Relaxed structures from a DFT study of O2 adsorbed on α-cristobalite SiO2(101) with 4.9 F per nm²

They can include metastable forms and reference structures, such as a clean host or a free molecule. Learned potentials proposed many of the starting structures, and made any amorphous part.

A slab (F8H8O58Si32, net moment 2 μB), relaxed in r2SCAN+rVV10 with the first 40 atoms held:
106
Lattice="12.8567 0 0 -2.0524 12.6918 0 0 0 25" pbc="T T F"
H 7.08 2.814 5
H 3.353 5.987 5
H -0.375 9.16 5
H 8.755 12.333 5
H 1.73 0.184 5.474
H 10.859 3.357 5.474
H 7.132 6.53 5.474
H 3.405 9.703 5.474
O 5.86 1.102 6.332
O 2.133 4.275 6.332
O 11.262 7.448 6.332
O 7.535 10.621 6.332
Si 6.589 2.542 6.355
Si 2.862 5.715 6.355
Si -0.866 8.888 6.355
Si 8.264 12.061 6.355
Si 2.254 0.294 6.843
O 9.267 0.518 6.773
Si 11.383 3.467 6.843
O 5.539 3.691 6.773
Si 7.656 6.64 6.843
O 1.812 6.864 6.773
Si 3.929 9.813 6.843
O 10.941 10.037 6.773
O 0 2.816 6.898
O 9.129 5.989 6.898
O 5.402 9.162 6.898
O 1.675 12.335 6.898
Si 5.232 0.017 7.345
O 2.383 1.84 7.29
Si 1.505 3.19 7.345
O 11.512 5.013 7.29
Si 10.634 6.363 7.345
O 7.785 8.186 7.29
Si 6.907 9.536 7.345
O 4.058 11.358 7.29
O 7.806 2.577 7.414
O 4.078 5.75 7.414
O 0.351 8.923 7.414
O 9.48 12.096 7.414
Si 9.104 1.718 7.845
Si 5.376 4.891 7.845
Si 1.649 8.064 7.845
Si 10.778 11.238 7.845
O 10.408 2.673 7.866
O 6.68 5.846 7.865
O 2.953 9.019 7.865
O -0.774 12.192 7.865
O 5.266 0.646 8.833
O 1.536 3.817 8.834
O 10.663 6.994 8.833
O 6.938 10.167 8.832
O 8.899 1.125 9.33
O 5.176 4.296 9.331
O 1.449 7.469 9.33
O 10.577 10.645 9.33
Si 4.718 0.368 10.324
O 0.256 2.098 10.323
Si 0.989 3.537 10.326
O 9.38 5.271 10.312
Si 10.115 6.71 10.324
O 5.65 8.45 10.316
Si 6.39 9.886 10.323
O 1.928 11.622 10.317
O 3.671 1.522 10.739
O -0.059 4.69 10.74
O 9.064 7.857 10.748
O 5.344 11.04 10.741
Si 9.518 1.273 10.817
Si 5.791 4.447 10.819
Si 2.063 7.619 10.819
Si -1.663 10.788 10.819
O 10.989 0.616 10.867
O 7.262 3.787 10.882
O 3.535 6.96 10.883
O -0.189 10.135 10.875
O 9.663 2.825 11.239
O 5.935 6 11.237
O 2.208 9.171 11.239
O -1.527 12.339 11.25
Si 12.492 0.984 11.308
Si 8.77 4.16 11.304
Si 5.042 7.334 11.305
Si 1.317 10.507 11.305
O 5.933 0.407 11.385
O 2.207 3.581 11.383
O 11.333 6.749 11.381
O 7.61 9.925 11.377
O 8.539 0.499 11.832
Si 3.509 2.73 11.798
O 4.812 3.671 11.834
Si -0.221 5.9 11.797
O 1.082 6.842 11.831
Si 8.908 9.073 11.799
O 10.222 9.999 11.828
Si 5.185 12.249 11.8
F 12.515 1.554 12.773
F 8.804 4.731 12.768
F 5.075 7.902 12.771
F 1.345 11.074 12.77
F 3.3 2.146 13.236
F -0.429 5.319 13.236
F 8.695 8.506 13.243
F 4.979 11.667 13.239
O 8.632 11.837 13.745
O 9.461 11.668 14.604

A slab (F8H8O58Si32, net moment 2 μB), relaxed in r2SCAN+rVV10 with the first 40 atoms held:
106
Lattice="12.8567 0 0 -2.0524 12.6918 0 0 0 25" pbc="T T F"
H 7.08 2.81 5
H 3.35 5.99 5
H -0.38 9.16 5
H 8.76 12.33 5
H 1.73 0.18 5.47
H 10.86 3.36 5.47
H 7.13 6.53 5.47
H 3.4 9.7 5.47
O 5.86 1.1 6.33
O 2.13 4.28 6.33
O 11.26 7.45 6.33
O 7.54 10.62 6.33
Si 6.59 2.54 6.36
Si 2.86 5.72 6.36
Si -0.87 8.89 6.36
Si 8.26 12.06 6.36
Si 2.25 0.29 6.84
O 9.27 0.52 6.77
Si 11.38 3.47 6.84
O 5.54 3.69 6.77
Si 7.66 6.64 6.84
O 1.81 6.86 6.77
Si 3.93 9.81 6.84
O 10.94 10.04 6.77
O 0 2.82 6.9
O 9.13 5.99 6.9
O 5.4 9.16 6.9
O 1.68 12.34 6.9
Si 5.23 0.02 7.34
O 2.38 1.84 7.29
Si 1.5 3.19 7.34
O 11.51 5.01 7.29
Si 10.63 6.36 7.34
O 7.78 8.19 7.29
Si 6.91 9.54 7.34
O 4.06 11.36 7.29
O 7.81 2.58 7.41
O 4.08 5.75 7.41
O 0.35 8.92 7.41
O 9.48 12.1 7.41
Si 9.105 1.719 7.844
Si 5.378 4.891 7.841
Si 1.649 8.062 7.842
Si 10.775 11.239 7.844
O 10.408 2.674 7.863
O 6.683 5.845 7.861
O 2.951 9.017 7.861
O -0.775 12.188 7.864
O 5.266 0.652 8.829
O 1.533 3.82 8.83
O 10.663 6.991 8.829
O 6.94 10.176 8.826
O 8.902 1.125 9.328
O 5.176 4.297 9.326
O 1.454 7.465 9.326
O 10.569 10.645 9.328
Si 4.703 0.384 10.315
O 0.227 2.121 10.32
Si 0.976 3.554 10.319
O 9.358 5.29 10.315
Si 10.105 6.723 10.318
O 5.631 8.466 10.301
Si 6.378 9.899 10.313
O 1.893 11.648 10.308
O 3.666 1.551 10.72
O -0.064 4.718 10.724
O 9.063 7.886 10.721
O 5.336 11.059 10.722
Si 9.507 1.283 10.82
Si 5.783 4.459 10.816
Si 2.057 7.635 10.819
Si -1.678 10.803 10.818
O 10.977 0.621 10.894
O 7.25 3.793 10.892
O 3.527 6.975 10.906
O -0.208 10.14 10.885
O 9.654 2.838 11.23
O 5.933 6.016 11.218
O 2.202 9.195 11.208
O -1.529 12.358 11.228
Si 12.486 0.999 11.308
Si 8.759 4.171 11.306
Si 5.041 7.35 11.3
Si 1.3 10.523 11.295
O 5.911 0.412 11.384
O 2.187 3.592 11.384
O 11.315 6.762 11.383
O 7.588 9.932 11.38
O 8.518 0.516 11.831
Si 3.497 2.748 11.79
O 4.793 3.699 11.832
Si -0.231 5.919 11.79
O 1.064 6.871 11.828
Si 8.895 9.086 11.789
O 10.193 10.034 11.831
Si 5.168 12.259 11.79
F 12.527 1.559 12.776
F 8.8 4.736 12.773
F 5.108 7.917 12.765
F 1.342 11.08 12.764
F 3.294 2.151 13.224
F -0.433 5.326 13.226
F 8.69 8.492 13.223
F 4.964 11.664 13.225
O 2.475 8.451 14.225
O 3.168 9.385 14.544
